Relaxed structures from a DFT study of the aqueous cleavage of the Y-O bond of Y(OH)2(H2O)-OY(OH)2(H2O) (a cluster model of Y2O3) by F⁻; 3 further explicit waters

They can include metastable forms and fragments. Learned potentials proposed many of the starting structures.

The reactants' complex (1 F, 14 H, 10 O and 2 Y atoms, charge -1, singlet), relaxed in B3LYP-D4 in a continuum of water:
27
pbc="F F F"
O -2.519 0.1 0.823
Y -1.744 -0.186 -1.222
O -1.778 -2.397 -0.866
O -2.924 0.098 -3.019
O 0.499 -0.325 -1.256
Y 1.622 -0.649 0.753
O 3.37 -1.51 -0.218
O 2.321 -1.007 2.797
O -0.134 0.724 1.778
F 0.342 2.989 0.476
O -1.363 2.207 -1.247
O 0.143 -2.485 0.818
O 2.445 1.575 0.396
H -3.169 0.777 1.055
H -1.59 -3.008 -1.592
H -3.406 -0.576 -3.514
H 2.969 1.72 -0.406
H 4.188 -1.79 0.212
H 1.889 -0.786 3.631
H -0.022 1.635 1.408
H -1.071 0.47 1.509
H -1.164 2.624 -2.099
H -0.677 2.556 -0.593
H -0.191 -2.799 1.671
H -0.649 -2.513 0.152
H 1.671 2.223 0.36
H 0.942 0.335 -1.807

The products' complex (1 F, 14 H, 10 O and 2 Y atoms, charge -1, singlet), relaxed in B3LYP-D4 in a continuum of water:
27
pbc="F F F"
O -2.088 0.096 -1.046
Y -0.24 0.219 -2.277
O 0.304 2.329 -2.295
O 1.32 -0.796 -1.161
O -0.449 -0.58 -4.265
Y 0.007 -0.458 2.173
O -0.404 0.033 4.223
O 1.76 0.575 1.356
O -1.515 -1.688 0.794
F 0.989 -2.347 2.467
O 0.655 -3.182 -0.142
O -1.272 1.31 1.172
O 0.798 2.866 0.308
H -2.989 0.171 -1.387
H 0.835 2.777 -2.966
H 1.624 -0.327 -0.356
H 0.686 2.709 -0.671
H -0.711 0.887 4.556
H 2.646 0.503 1.736
H -1.834 -1.086 0.05
H -0.96 -2.373 0.352
H 0.911 -3.067 0.797
H 0.935 -2.316 -0.566
H -0.631 2.007 0.872
H -1.689 0.964 0.329
H 1.294 2.075 0.651
H 0.016 -1.303 -4.705

An intermediate (1 F, 14 H, 10 O and 2 Y atoms, charge -1, singlet), relaxed in B3LYP-D4 in a continuum of water:
27
pbc="F F F"
O -0.386 2.426 0.715
Y 1.105 1.584 -0.692
O 2.273 2.915 -1.962
O -0.654 1.641 -2.331
O 0.744 -0.62 -0.944
Y -1.306 -1.592 -0.462
O -3.032 -2.557 0.504
O 0.038 -2.385 1.395
O -2.261 -0.317 -2.043
F -0.905 -3.295 -1.69
O 2.647 1.081 0.817
O 2.283 -1.139 2.119
O -1.805 0.278 1.011
H -0.09 2.765 1.571
H 3.178 3.21 -1.799
H -1.166 2.459 -2.414
H -1.289 1.156 0.938
H -3.499 -2.317 1.314
H 0.877 -1.912 1.668
H -1.341 0.869 -2.253
H -2.488 -0.711 -2.896
H 3.239 1.702 1.261
H 1.491 -1.157 -0.644
H 2.454 -0.267 1.62
H 3.049 -1.7 1.925
H -2.742 0.517 1.057
H -0.413 -2.635 2.215

A reactant or product on its own (8 H, 7 O and 2 Y atoms, singlet), relaxed in B3LYP-D4 in a continuum of water:
17
pbc="F F F"
O 2.462 2.33 1.285
Y 1.406 0.47 1.296
O 2.403 -1.088 2.382
O -0.642 0.693 2.077
O 0.98 -0.24 -0.8
Y -1.08 -0.512 -1.6
O -1.293 -2.399 -2.552
O -2.215 -0.353 0.407
O -1.577 1.175 -2.803
H 3.329 2.577 1.63
H 3.303 -1.11 2.731
H -1.615 0.081 1.15
H -0.979 1.528 2.429
H -1.569 -2.657 -3.44
H -2.64 -1.133 0.794
H 1.728 -0.575 -1.316
H -2.001 1.212 -3.67

A reactant or product on its own (1 F, 4 H, 3 O and 1 Y atoms, singlet), relaxed in B3LYP-D4 in a continuum of water:
9
pbc="F F F"
O 0.555 -0.392 1.882
Y 0.142 0.442 -0.298
O 1.33 -0.723 -1.63
O -1.91 0.208 -0.814
F 0.734 2.444 -0.499
H -0.068 -0.183 2.598
H 1.024 -1.345 -2.303
H 0.79 -1.327 1.999
H -2.598 0.875 -0.934
